Relaxed point defects in CuPS (Pbcn)

Each is one defect in a periodic cell, named by the atoms that it adds and removes. Nearby atoms may have rearranged, and its site needn't be the most stable one. Unless it was free, the lattice is the bulk crystal's, which may come from another functional.

P in place of one Cu atom (Cu31P33S32, charge -1, atomic moments summing to 0.6 μB), loosely relaxed in r2SCAN:
96
Lattice="0 12.5061 0 -11.1371 6.2531 0 0 6.2531 11.9214" pbc="T T T"
S -3.768 7.496 0.149
S -1.802 10.468 0.138
S -3.74 13.723 0.149
S -1.874 4.354 0.225
P -0.06 1.049 0.322
P -5.452 4.16 0.338
P -5.434 10.46 0.3
P -0.012 7.127 0.406
Cu -7.308 7.194 0.523
Cu -7.31 13.443 0.509
Cu -9.381 16.523 0.512
P -9.807 9.838 1.096
Cu -3.787 7.22 2.437
Cu -1.765 10.364 2.428
Cu -3.774 13.46 2.442
Cu -1.794 4.087 2.513
P -5.654 10.446 2.592
P -5.651 16.698 2.615
P -11.004 19.867 2.582
P -11.066 13.591 2.675
S -7.359 7.528 2.774
S -7.372 13.807 2.793
S -9.346 16.907 2.792
S -9.407 10.761 3.001
S -1.814 8.164 3.138
S -3.769 11.263 3.14
S -1.769 14.376 3.126
S -3.782 5.031 3.159
P -5.468 8.353 3.311
P -0.086 11.489 3.311
P -5.468 14.594 3.314
P -0.195 5.273 3.457
Cu -9.309 8.424 3.523
Cu -7.305 11.619 3.491
Cu -9.373 14.716 3.521
Cu -7.356 17.826 3.465
Cu -3.814 5.342 5.428
Cu -1.784 8.478 5.419
Cu -3.808 11.571 5.411
Cu -1.78 14.724 5.405
P -5.656 8.338 5.594
P -5.649 14.598 5.59
P -11.055 17.742 5.581
P -11.114 11.498 5.696
S -7.37 11.268 5.786
S -9.343 14.395 5.798
S -7.373 17.514 5.771
S -9.306 20.672 5.786
S -3.775 7.555 6.124
S -1.809 10.688 6.112
S -3.772 13.797 6.105
S -1.855 4.403 6.174
P -0.114 7.36 6.326
P -5.491 10.46 6.302
P -0.076 13.619 6.259
P -5.491 16.721 6.294
Cu -9.391 10.379 6.509
Cu -7.335 13.494 6.477
Cu -9.382 16.622 6.495
Cu -7.331 19.732 6.498
Cu -3.764 7.22 8.423
Cu -1.76 10.358 8.386
Cu -3.75 13.487 8.4
Cu -1.76 16.594 8.445
P -11.035 19.8 8.523
P -5.645 10.456 8.587
P -11.057 13.601 8.573
P -5.646 16.708 8.574
S -7.34 13.781 8.746
S -9.344 10.658 8.79
S -9.347 16.964 8.771
S -7.366 20.056 8.768
S -1.794 8.162 9.107
S -3.754 11.281 9.078
S -1.761 14.384 9.088
S -3.754 17.526 9.097
P -0.089 5.224 9.322
P -5.464 8.344 9.281
P -0.112 11.512 9.293
P -5.453 14.6 9.268
Cu -9.34 14.786 9.349
Cu -7.322 17.851 9.435
Cu -7.339 11.579 9.458
Cu -9.381 20.945 9.466
Cu -1.764 8.428 11.384
Cu -3.796 11.546 11.353
S -9.302 13.755 11.382
Cu -1.679 14.493 11.381
Cu -3.709 17.764 11.371
P -5.637 14.576 11.55
P -5.613 20.8 11.566
P -11.1 23.914 11.596
S -7.262 17.51 11.698
S -7.336 11.172 11.752
P -11.002 17.449 11.771
S -9.328 20.556 11.754

P in place of one S atom (Cu32P33S31, charge +1), relaxed in r2SCAN:
96
Lattice="0 12.5061 0 -11.1371 6.2531 0 0 6.2531 11.9214" pbc="T T T"
S -1.806 4.364 0.169
S -3.769 7.498 0.16
S -1.811 10.609 0.163
S -3.766 13.749 0.161
P -0.094 1.028 0.332
P -0.075 7.285 0.346
P -5.489 10.426 0.345
P -5.485 4.172 0.353
Cu -7.341 7.186 0.507
Cu -9.369 10.291 0.516
Cu -7.339 13.443 0.54
Cu -9.378 16.559 0.537
Cu -1.763 4.043 2.442
Cu -3.78 7.176 2.449
Cu -1.764 10.307 2.441
Cu -3.778 13.429 2.449
P -5.652 10.417 2.627
P -11.048 13.536 2.628
P -5.647 16.671 2.632
P -11.037 19.807 2.606
S -7.355 7.483 2.77
S -9.326 10.612 2.785
S -7.374 13.745 2.813
S -9.334 16.872 2.813
S -3.754 4.981 3.143
S -1.795 8.097 3.144
S -3.759 11.231 3.141
S -1.79 14.345 3.146
P -0.072 5.151 3.329
P -5.48 8.302 3.321
P -0.083 11.434 3.327
P -5.478 14.555 3.326
Cu -9.348 8.408 3.507
Cu -7.352 11.549 3.494
Cu -9.368 14.668 3.508
Cu -7.344 17.804 3.492
Cu -3.796 5.281 5.416
Cu -1.763 8.403 5.418
Cu -3.787 11.542 5.415
Cu -1.774 14.658 5.418
P -5.664 8.299 5.604
P -11.055 11.403 5.616
P -5.659 14.567 5.602
P -11.08 17.696 5.602
P -9.318 20.688 5.719
S -7.368 11.258 5.787
S -9.337 14.368 5.785
S -7.399 17.524 5.786
S -1.802 4.352 6.127
S -3.769 7.505 6.123
S -1.813 10.597 6.12
S -3.775 13.767 6.127
P -0.073 7.285 6.307
P -5.49 10.442 6.304
P -0.036 13.573 6.292
P -5.507 16.711 6.309
Cu -9.35 10.295 6.513
Cu -7.346 13.468 6.505
Cu -9.385 16.569 6.487
Cu -7.412 19.752 6.499
Cu -3.79 7.18 8.407
Cu -1.771 10.31 8.4
Cu -3.781 13.435 8.411
Cu -1.769 16.561 8.405
P -5.65 10.426 8.589
P -11.054 13.553 8.584
P -5.658 16.683 8.59
P -11.055 19.807 8.572
S -9.316 10.643 8.78
S -7.378 13.753 8.773
S -9.338 16.882 8.765
S -7.375 20.001 8.773
S -1.802 8.105 9.101
S -3.758 11.24 9.104
S -1.802 14.359 9.113
S -3.761 17.492 9.101
P -0.079 5.17 9.29
P -5.485 8.308 9.291
P -0.087 11.434 9.288
P -5.479 14.565 9.279
Cu -7.333 11.566 9.478
Cu -9.375 14.681 9.47
Cu -7.357 17.809 9.467
Cu -9.376 20.934 9.477
Cu -1.772 8.417 11.376
Cu -3.798 11.528 11.378
Cu -1.762 14.655 11.385
Cu -3.797 17.78 11.378
P -5.648 14.552 11.559
P -11.057 17.673 11.565
P -5.649 20.804 11.572
P -11.066 23.928 11.564
S -9.34 14.342 11.738
S -7.373 11.212 11.758
S -7.373 17.475 11.752
S -9.33 20.608 11.753

S in place of one Cu atom (Cu31P32S33, charge -1), loosely relaxed in r2SCAN:
96
Lattice="0 12.5061 0 -11.1371 6.2531 0 0 6.2531 11.9214" pbc="T T T"
S -1.986 4.408 0.183
S -3.762 7.473 0.182
S -1.846 10.519 0.166
S -3.74 13.739 0.189
P -0.052 0.958 0.323
P -5.495 4.133 0.361
P -0.076 7.28 0.399
P -5.371 10.451 0.355
Cu -7.314 13.384 0.541
Cu -9.391 16.481 0.542
Cu -7.271 7.205 0.599
Cu -1.748 4.131 2.474
Cu -3.766 7.223 2.486
Cu -1.753 10.364 2.451
Cu -3.755 13.473 2.49
P -5.62 10.464 2.641
P -5.63 16.698 2.638
P -11.004 19.859 2.597
P -11.047 13.585 2.661
S -7.365 7.555 2.825
S -7.355 13.801 2.821
S -9.323 16.915 2.81
S -9.301 10.744 2.931
S -1.756 14.412 3.121
S -3.747 5.022 3.166
S -1.785 8.157 3.169
S -3.734 11.276 3.182
P -5.459 8.357 3.344
P -0.066 11.494 3.313
P -5.46 14.599 3.34
P -0.034 5.212 3.369
Cu -9.354 8.519 3.472
Cu -7.302 11.611 3.53
Cu -9.355 14.713 3.518
Cu -7.329 17.846 3.47
Cu -3.808 5.328 5.435
Cu -1.768 8.458 5.448
Cu -3.811 11.582 5.446
Cu -1.763 14.715 5.409
P -5.64 8.339 5.623
P -11.079 11.473 5.646
P -5.64 14.594 5.616
P -11.054 17.735 5.591
S -7.357 11.259 5.816
S -9.33 14.381 5.802
S -7.356 17.52 5.781
S -9.318 20.651 5.769
S -1.83 4.407 6.146
S -1.809 10.676 6.107
S -3.758 13.802 6.135
S -3.763 7.541 6.154
P -0.094 7.328 6.327
P -5.487 10.458 6.333
P -0.073 13.6 6.277
P -5.486 16.714 6.316
Cu -9.378 10.355 6.505
Cu -7.326 13.486 6.5
Cu -9.364 16.613 6.453
Cu -7.334 19.742 6.502
Cu -1.798 10.327 8.38
Cu -3.767 13.471 8.427
Cu -1.759 16.601 8.417
Cu -3.771 7.214 8.453
P -5.66 10.439 8.611
P -11.049 13.583 8.589
P -5.65 16.698 8.602
P -11.047 19.838 8.555
S -9.35 16.97 8.733
S -9.342 10.643 8.795
S -7.343 13.781 8.776
S -7.365 20.018 8.786
S -1.788 8.144 9.132
S -3.772 11.268 9.103
S -1.784 14.391 9.098
S -3.752 17.516 9.111
P -0.123 11.485 9.204
P -0.085 5.202 9.328
P -5.475 8.326 9.314
P -5.457 14.594 9.306
Cu -9.355 14.756 9.425
Cu -7.349 11.569 9.489
Cu -7.33 17.808 9.517
Cu -9.366 20.934 9.481
Cu -1.736 8.418 11.42
Cu -3.896 11.552 11.361
S -9.267 13.583 11.448
Cu -1.753 14.596 11.381
Cu -3.716 17.812 11.373
P -0.15 11.438 11.5
P -5.614 14.586 11.6
P -5.631 20.771 11.599
P -11.111 23.863 11.616
S -7.359 11.168 11.791
S -9.978 16.345 11.849
S -7.227 17.446 11.786
S -9.315 20.534 11.758

S in place of one Cu atom (Cu31P32S33, charge -3), loosely relaxed in r2SCAN:
96
Lattice="0 12.5061 0 -11.1371 6.2531 0 0 6.2531 11.9214" pbc="T T T"
S -1.81 4.386 0.148
S -3.795 7.494 0.163
S -1.873 10.539 0.157
S -3.757 13.716 0.163
P -0.023 1.167 0.292
P -5.426 4.149 0.345
P -5.501 10.471 0.327
Cu -7.328 7.213 0.543
P -0.086 7.286 0.467
Cu -7.348 13.416 0.505
Cu -9.404 16.52 0.533
S -10.12 9.552 0.781
Cu -1.686 4.155 2.443
Cu -1.766 10.38 2.438
Cu -3.791 7.257 2.466
Cu -3.744 13.51 2.463
P -5.648 10.49 2.625
P -11.064 13.671 2.631
P -5.61 16.739 2.627
P -10.981 19.877 2.565
S -7.388 7.584 2.787
S -7.354 13.869 2.793
S -9.326 16.946 2.796
S -3.718 5.049 3.146
S -1.737 14.43 3.11
S -1.82 8.193 3.176
S -9.266 10.858 3.227
S -3.756 11.299 3.15
P -5.482 8.386 3.325
P -0.08 11.505 3.311
P -5.446 14.639 3.318
P -0.05 5.286 3.438
Cu -9.348 8.549 3.483
Cu -9.364 14.763 3.522
Cu -7.329 17.875 3.454
Cu -7.229 11.736 3.553
Cu -3.821 5.312 5.42
Cu -1.813 8.443 5.446
Cu -3.817 11.573 5.421
Cu -1.783 14.717 5.406
P -5.673 8.338 5.614
P -5.648 14.601 5.592
P -11.063 17.727 5.567
P -11.134 11.461 5.681
S -7.339 11.238 5.832
S -9.362 14.365 5.79
S -7.385 17.51 5.766
S -9.336 20.647 5.777
S -3.805 7.522 6.143
S -1.816 10.667 6.074
S -3.777 13.796 6.13
S -1.88 4.389 6.2
P -0.137 7.317 6.329
P -5.475 10.445 6.346
P -0.095 13.599 6.28
P -5.509 16.72 6.306
Cu -7.339 13.476 6.433
Cu -9.406 10.35 6.526
Cu -9.394 16.596 6.475
Cu -7.36 19.734 6.501
Cu -1.781 10.316 8.33
Cu -3.803 7.185 8.441
Cu -3.757 13.471 8.439
Cu -1.776 16.568 8.472
P -11.044 19.746 8.545
P -5.651 10.434 8.622
P -11.074 13.556 8.565
P -5.687 16.696 8.595
S -7.327 13.742 8.713
S -9.363 10.611 8.802
S -9.383 16.892 8.752
S -7.372 20.011 8.78
S -1.82 8.129 9.078
S -3.748 11.254 9.087
S -1.766 14.358 9.118
S -3.786 17.499 9.114
P -5.48 8.322 9.315
P -0.159 11.462 9.272
P -5.469 14.589 9.281
P -0.102 5.186 9.363
Cu -9.335 14.711 9.355
Cu -7.366 11.546 9.484
Cu -7.392 17.798 9.491
Cu -9.388 20.885 9.481
Cu -1.827 8.429 11.343
S -9.275 13.471 11.28
Cu -3.76 11.531 11.362
Cu -1.767 14.6 11.406
Cu -3.786 17.773 11.385
P -5.66 14.581 11.574
P -5.634 20.782 11.596
P -11.124 23.934 11.617
P -10.865 17.438 11.726
S -7.306 11.168 11.784
S -7.378 17.459 11.772
S -9.345 20.585 11.766

S in place of one P atom (Cu32P31S33, charge +1), relaxed in r2SCAN:
96
Lattice="0 12.5061 0 -11.1371 6.2531 0 0 6.2531 11.9214" pbc="T T T"
S -1.807 4.399 0.159
S -3.764 7.504 0.186
S -1.784 10.626 0.168
S -3.78 13.765 0.171
P -0.082 1.065 0.348
P -5.491 4.189 0.346
S -0.087 7.265 0.294
P -5.483 10.445 0.351
Cu -7.332 7.221 0.541
Cu -9.381 10.35 0.535
Cu -7.36 13.478 0.508
Cu -9.331 16.578 0.521
Cu -1.755 4.076 2.442
Cu -1.758 10.324 2.448
Cu -3.797 7.186 2.478
Cu -3.785 13.444 2.468
P -5.654 10.44 2.632
P -5.651 16.692 2.63
P -11.049 19.826 2.626
S -7.383 7.524 2.815
S -9.346 10.668 2.817
P -11.055 13.592 2.787
S -7.365 13.768 2.801
S -9.33 16.911 2.805
S -3.751 4.986 3.141
S -3.754 11.243 3.142
S -1.797 14.38 3.135
S -1.798 8.117 3.173
P -5.49 8.331 3.331
P -0.081 11.456 3.33
P -5.477 14.582 3.327
P -0.092 5.206 3.362
Cu -9.373 8.454 3.509
Cu -7.347 11.57 3.498
Cu -9.335 14.717 3.532
Cu -7.339 17.829 3.498
Cu -3.805 5.288 5.414
Cu -3.809 11.555 5.414
Cu -1.77 14.683 5.416
Cu -1.791 8.442 5.486
P -5.655 8.319 5.609
P -11.069 11.426 5.646
P -5.647 14.57 5.611
P -11.055 17.698 5.609
S -7.372 11.241 5.789
S -9.323 14.352 5.798
S -7.369 17.494 5.79
S -9.324 20.62 5.786
S -1.822 4.38 6.144
S -3.781 7.507 6.126
S -1.816 10.656 6.121
S -3.769 13.771 6.126
P -0.083 7.298 6.317
P -5.493 10.443 6.303
P -0.078 13.567 6.291
P -5.492 16.693 6.308
Cu -9.366 10.315 6.503
Cu -7.329 13.459 6.506
Cu -9.368 16.569 6.478
Cu -7.336 19.713 6.497
Cu -3.792 7.184 8.419
Cu -1.784 10.318 8.395
Cu -3.787 13.441 8.418
Cu -1.766 16.563 8.422
P -5.656 10.433 8.582
P -11.056 13.566 8.594
P -5.651 16.684 8.592
P -11.044 19.81 8.57
S -9.339 10.643 8.777
S -7.378 13.774 8.778
S -9.335 16.885 8.765
S -7.377 20.018 8.77
S -1.806 8.117 9.102
S -3.765 11.243 9.106
S -1.79 14.353 9.094
S -3.756 17.493 9.106
P -0.087 11.436 9.24
P -0.087 5.193 9.295
P -5.484 8.323 9.279
P -5.476 14.573 9.289
Cu -7.348 11.572 9.438
Cu -7.348 17.819 9.446
Cu -9.376 14.686 9.48
Cu -9.365 20.946 9.466
Cu -1.782 8.423 11.38
Cu -3.806 11.546 11.374
Cu -1.778 14.685 11.363
Cu -3.785 17.792 11.382
P -11.069 17.653 11.524
P -5.637 14.572 11.573
P -5.651 20.828 11.563
P -11.036 23.958 11.574
S -7.356 11.257 11.736
S -7.361 17.495 11.743
S -9.296 20.665 11.72
S -9.329 14.385 11.761

S in place of one P atom (Cu32P31S33, charge -1), relaxed in r2SCAN:
96
Lattice="0 12.5061 0 -11.1371 6.2531 0 0 6.2531 11.9214" pbc="T T T"
S -1.815 4.15 0.1
S -3.848 7.515 0.176
S -1.775 10.647 0.202
S -3.741 13.725 0.16
P -0.065 0.998 0.343
P -5.471 4.187 0.34
P -5.505 10.433 0.339
Cu -9.336 16.415 0.45
Cu -7.4 7.207 0.539
Cu -9.397 10.399 0.547
Cu -7.316 13.537 0.484
S -0.894 6.934 0.709
Cu -1.77 4.06 2.416
Cu -3.789 7.211 2.496
Cu -1.776 10.354 2.484
Cu -3.79 13.457 2.453
P -5.674 10.439 2.622
P -11.128 13.593 2.636
P -5.659 16.692 2.622
P -11.049 19.813 2.629
S -7.392 7.523 2.816
S -9.364 10.662 2.837
S -7.371 13.773 2.78
S -9.349 16.899 2.77
S -3.76 4.993 3.141
S -3.781 11.257 3.145
S -1.796 14.367 3.147
S -1.833 8.177 3.26
P -5.496 8.335 3.328
P -0.074 11.454 3.342
P -5.491 14.577 3.32
P -0.12 5.204 3.365
Cu -9.384 14.695 3.449
Cu -9.38 8.449 3.513
Cu -7.362 11.582 3.484
Cu -7.368 17.814 3.476
Cu -3.81 5.284 5.418
Cu -3.813 11.552 5.418
Cu -1.762 14.668 5.432
Cu -1.785 8.451 5.532
P -5.661 8.325 5.609
P -11.075 11.434 5.623
P -5.65 14.573 5.606
P -11.053 17.708 5.625
S -9.339 14.369 5.741
S -7.366 11.25 5.785
S -7.379 17.487 5.785
S -9.329 20.615 5.792
S -1.826 4.377 6.143
S -3.793 7.507 6.137
S -1.814 10.673 6.146
S -3.773 13.773 6.141
P -0.076 7.302 6.313
P -5.492 10.443 6.317
P -0.078 13.56 6.331
P -5.5 16.693 6.311
Cu -9.368 10.328 6.466
Cu -7.347 13.478 6.488
Cu -9.374 16.573 6.511
Cu -7.332 19.71 6.492
Cu -3.774 7.178 8.425
Cu -1.756 10.353 8.427
Cu -3.773 13.46 8.448
Cu -1.754 16.575 8.424
P -5.648 10.433 8.605
P -11.032 13.546 8.585
P -5.663 16.687 8.598
P -10.993 19.86 8.628
S -9.324 10.644 8.745
S -7.386 13.764 8.768
S -9.356 16.912 8.812
S -7.334 20.027 8.75
S -1.78 8.116 9.061
S -3.756 11.253 9.117
S -1.769 14.378 9.133
S -3.757 17.488 9.106
P -0.061 5.183 9.299
P -5.454 8.323 9.295
P -0.095 11.505 9.325
P -5.49 14.575 9.294
Cu -7.344 11.559 9.478
Cu -9.374 14.693 9.477
Cu -7.344 17.833 9.467
Cu -9.305 20.962 9.55
Cu -1.755 8.265 11.33
Cu -3.743 11.51 11.415
Cu -1.847 14.775 11.353
Cu -3.791 17.762 11.381
P -5.714 14.563 11.576
P -5.612 20.805 11.57
P -10.986 23.892 11.586
P -0.011 11.482 11.652
S -9.277 20.525 11.726
S -7.355 11.246 11.767
S -9.357 14.421 11.765
S -7.361 17.524 11.762

S in place of one P atom (Cu32P31S33, charge -3), loosely relaxed in r2SCAN:
96
Lattice="0 12.5061 0 -11.1371 6.2531 0 0 6.2531 11.9214" pbc="T T T"
S -3.72 13.872 0.144
S -1.779 4.406 0.192
S -3.775 7.462 0.159
S -1.784 10.598 0.168
P -5.56 4.187 0.322
P -5.422 10.496 0.34
P -0.06 1.08 0.355
Cu -9.217 16.737 0.509
Cu -7.324 7.452 0.619
Cu -9.463 10.456 0.562
Cu -7.41 13.105 0.811
Cu -1.767 10.286 2.449
Cu -3.79 13.472 2.365
Cu -1.759 4.095 2.498
Cu -3.751 7.194 2.474
P -5.64 10.44 2.625
P -11.046 13.462 2.63
P -5.695 16.669 2.607
P -11.051 19.808 2.63
S -9.359 16.858 2.807
S -7.369 7.534 2.872
S -9.4 10.62 2.852
S -7.425 13.741 2.95
S -3.791 4.982 3.138
S -3.756 11.266 3.144
S -1.784 8.103 3.194
S -1.788 14.369 3.154
P -5.444 8.329 3.323
P -0.1 11.436 3.316
P -5.487 14.553 3.3
P -0.114 5.252 3.45
Cu -9.387 8.427 3.534
Cu -7.379 11.507 3.467
Cu -7.383 17.81 3.462
Cu -9.439 14.659 3.56
Cu -3.803 5.285 5.417
Cu -3.814 11.514 5.425
Cu -1.756 14.657 5.424
Cu -1.776 8.371 5.466
P -5.635 8.303 5.598
P -5.645 14.557 5.593
P -11.071 17.681 5.601
P -11.06 11.371 5.705
S -7.381 11.212 5.79
S -9.347 14.318 5.842
S -7.365 17.432 5.761
S -9.341 20.581 5.8
S -1.819 10.598 6.11
S -3.781 13.742 6.105
S -1.84 4.355 6.183
S -3.786 7.497 6.197
P -5.506 10.42 6.318
P -0.099 13.519 6.343
P -5.477 16.668 6.307
P -0.095 7.251 6.357
Cu -9.382 16.543 6.442
Cu -7.323 19.652 6.381
Cu -9.346 10.271 6.544
Cu -7.327 13.443 6.505
Cu -1.793 10.309 8.387
Cu -3.829 13.382 8.401
Cu -3.82 7.205 8.518
Cu -1.773 16.613 8.469
P -5.693 10.393 8.591
P -11.07 13.554 8.628
P -5.646 16.675 8.595
S -7.363 19.94 8.63
S -9.361 16.853 8.723
P -11.049 19.809 8.679
S -9.319 10.682 8.799
S -7.369 13.787 8.777
S -1.859 14.374 8.952
S -3.79 11.203 9.099
S -1.8 8.123 9.153
S -3.775 17.505 9.156
P -0.075 5.195 9.336
P -0.104 11.407 9.257
P -5.467 14.577 9.297
P -5.569 8.295 9.363
Cu -7.379 17.783 9.419
Cu -9.29 20.96 9.386
Cu -7.319 11.598 9.487
Cu -9.377 14.669 9.495
Cu -1.946 14.727 11.238
Cu -1.738 8.426 11.448
Cu -3.789 11.463 11.385
P -11.096 17.845 11.497
Cu -3.743 17.938 11.471
S -8.352 21.09 11.522
S -0.031 13.63 11.577
P -5.595 14.634 11.589
P -6.152 20.876 11.577
P -11.02 23.944 11.61
S -7.368 17.39 11.704
S -7.268 11.567 11.79
S -9.326 14.463 11.781

S in place of one P atom (Cu32P31S33, charge -2, atomic moments summing to 0.6 μB), loosely relaxed in r2SCAN:
96
Lattice="0 12.5061 0 -11.1371 6.2531 0 0 6.2531 11.9214" pbc="T T T"
S -0.098 7.273 0.046
S -1.815 4.343 0.149
S -3.773 7.456 0.146
S -3.739 13.854 0.14
S -1.78 10.588 0.164
P -0.068 1.065 0.345
P -5.58 4.173 0.315
P -5.425 10.486 0.334
Cu -9.463 10.405 0.542
Cu -9.219 16.721 0.479
Cu -7.322 7.434 0.617
Cu -7.381 13.105 0.804
Cu -1.758 4.105 2.441
Cu -3.755 7.187 2.45
Cu -1.759 10.32 2.447
Cu -3.772 13.482 2.366
P -5.633 10.441 2.618
P -5.687 16.675 2.608
P -11.049 19.827 2.62
S -9.389 10.656 2.824
P -11.03 13.558 2.773
S -9.344 16.892 2.786
S -7.366 7.548 2.865
S -7.396 13.755 2.935
S -3.784 4.983 3.132
S -3.754 11.273 3.144
S -1.792 8.127 3.19
S -1.779 14.392 3.158
P -5.44 8.334 3.315
P -0.085 11.46 3.323
P -5.465 14.564 3.307
P -0.118 5.243 3.412
Cu -9.383 8.46 3.512
Cu -7.363 11.525 3.462
Cu -7.366 17.824 3.468
Cu -9.369 14.739 3.601
Cu -3.806 5.286 5.414
Cu -3.816 11.522 5.423
Cu -1.756 14.661 5.437
Cu -1.787 8.394 5.482
P -5.631 8.31 5.586
P -5.639 14.566 5.6
P -11.062 17.68 5.609
P -11.071 11.393 5.671
S -7.377 11.221 5.776
S -7.375 17.432 5.763
S -9.331 20.597 5.777
S -9.337 14.33 5.86
S -1.817 10.62 6.116
S -3.772 13.747 6.115
S -1.836 4.363 6.173
S -3.787 7.498 6.186
P -0.094 7.266 6.348
P -5.507 10.422 6.314
P -0.074 13.542 6.327
P -5.483 16.676 6.312
Cu -7.319 19.657 6.36
Cu -9.356 10.295 6.509
Cu -7.318 13.444 6.505
Cu -9.386 16.551 6.488
Cu -1.804 10.307 8.394
Cu -3.824 13.399 8.407
Cu -3.827 7.191 8.504
Cu -1.779 16.583 8.46
P -5.697 10.393 8.587
P -11.074 13.551 8.618
P -5.647 16.678 8.596
P -11.047 19.812 8.62
S -7.37 19.937 8.605
S -9.325 10.667 8.773
S -7.37 13.784 8.774
S -9.375 16.866 8.764
S -1.832 14.351 9.02
S -1.809 8.115 9.128
S -3.797 11.209 9.095
S -3.772 17.495 9.153
P -0.078 5.181 9.317
P -5.579 8.287 9.345
P -0.123 11.429 9.266
P -5.471 14.58 9.298
Cu -7.379 17.787 9.423
Cu -9.304 20.925 9.39
Cu -7.331 11.589 9.472
Cu -9.38 14.666 9.49
Cu -1.866 14.677 11.287
Cu -1.754 8.375 11.418
Cu -3.817 11.458 11.377
P -11.128 17.783 11.531
Cu -3.745 17.922 11.466
S -8.396 21.06 11.5
P -5.6 14.626 11.587
P -6.164 20.865 11.557
P -11.022 23.934 11.597
S -7.371 17.385 11.707
S -7.282 11.554 11.778
S -9.327 14.429 11.771
